Relaxed structures: Si0.1875Ge0.8125/Si0.15625Ge0.84375 on Si(001)

Each layer is strained to the substrate's lattice, and an alloy is one quasirandom cell.

A superlattice of the two layers (Ge79Si17), relaxed in r2SCAN:
96
Lattice="7.682 0 0 0 7.682 0 0 0 34.4238" pbc="T T T"
Ge 3.872 0.032 0.749
Ge 3.847 3.805 0.702
Ge 7.678 3.833 0.724
Ge 7.654 0.006 0.759
Ge 1.919 0.04 2.185
Ge 1.922 3.799 2.163
Ge 5.761 3.863 2.173
Si 5.765 7.662 2.182
Si 1.91 1.929 3.61
Ge 5.772 1.897 3.577
Ge 1.917 5.752 3.584
Si 5.767 5.784 3.567
Ge 0.017 1.925 5.042
Ge 3.824 1.925 4.995
Ge 3.875 5.759 4.987
Ge 7.65 5.759 5.025
Si 7.655 3.845 6.448
Si 0 7.679 6.428
Ge 3.841 7.681 6.433
Ge 3.874 3.843 6.453
Ge 5.791 0.002 7.849
Ge 1.891 7.677 7.849
Ge 1.894 3.846 7.85
Si 5.791 3.839 7.85
Ge 1.913 1.917 9.306
Ge 5.772 1.949 9.276
Ge 5.771 5.734 9.277
Ge 1.913 5.765 9.307
Ge 3.855 1.922 10.738
Ge 3.847 5.759 10.736
Ge 7.671 1.92 10.755
Ge 7.678 5.761 10.753
Ge 0.001 3.842 12.197
Ge 3.84 3.843 12.195
Ge 3.875 7.679 12.196
Ge 7.65 7.68 12.209
Ge 1.924 0.022 13.628
Ge 5.765 3.87 13.648
Si 5.759 7.656 13.635
Ge 1.917 3.818 13.654
Ge 5.762 1.889 15.033
Si 5.767 5.794 15.04
Si 1.918 1.911 15.055
Ge 1.917 5.77 15.076
Ge 0.021 1.887 16.475
Ge 3.818 1.914 16.462
Ge 3.882 5.77 16.475
Ge 7.642 5.798 16.5
Ge 3.846 0.006 17.929
Si 7.673 0.014 17.921
Ge 3.853 3.837 17.915
Ge 7.669 3.83 17.909
Ge 1.887 0 19.335
Ge 1.916 3.843 19.346
Ge 5.791 0.042 19.364
Ge 5.764 3.799 19.385
Ge 1.931 1.919 20.801
Si 5.75 1.916 20.821
Ge 1.903 5.764 20.789
Ge 5.777 5.766 20.781
Si 3.861 1.917 22.188
Ge 7.659 1.921 22.243
Ge 3.842 5.765 22.208
Ge 7.679 5.761 22.266
Ge 3.844 0.032 23.625
Si 7.679 0.005 23.649
Ge 3.844 3.81 23.624
Si 7.678 3.836 23.648
Ge 1.897 0.007 25.058
Ge 5.785 0.004 25.062
Ge 1.893 3.834 25.061
Ge 5.789 3.837 25.066
Ge 1.906 1.918 26.521
Ge 5.775 1.919 26.521
Ge 1.91 5.764 26.515
Ge 5.771 5.764 26.515
Ge 3.841 1.922 27.948
Ge 7.681 1.895 27.991
Ge 3.843 5.76 27.953
Ge 7.678 5.787 27.998
Ge 3.845 0.003 29.397
Si 7.676 0.009 29.417
Ge 3.843 3.837 29.405
Ge 7.679 3.833 29.425
Ge 1.899 0.009 30.821
Ge 5.78 0.027 30.844
Ge 1.927 3.833 30.863
Ge 5.753 3.811 30.876
Ge 1.946 1.905 32.316
Si 5.735 1.91 32.292
Ge 1.92 5.776 32.279
Ge 5.762 5.769 32.284
Si 3.877 1.903 33.707
Ge 7.642 1.91 33.701
Ge 0.003 5.769 33.728
Ge 3.838 5.775 33.731
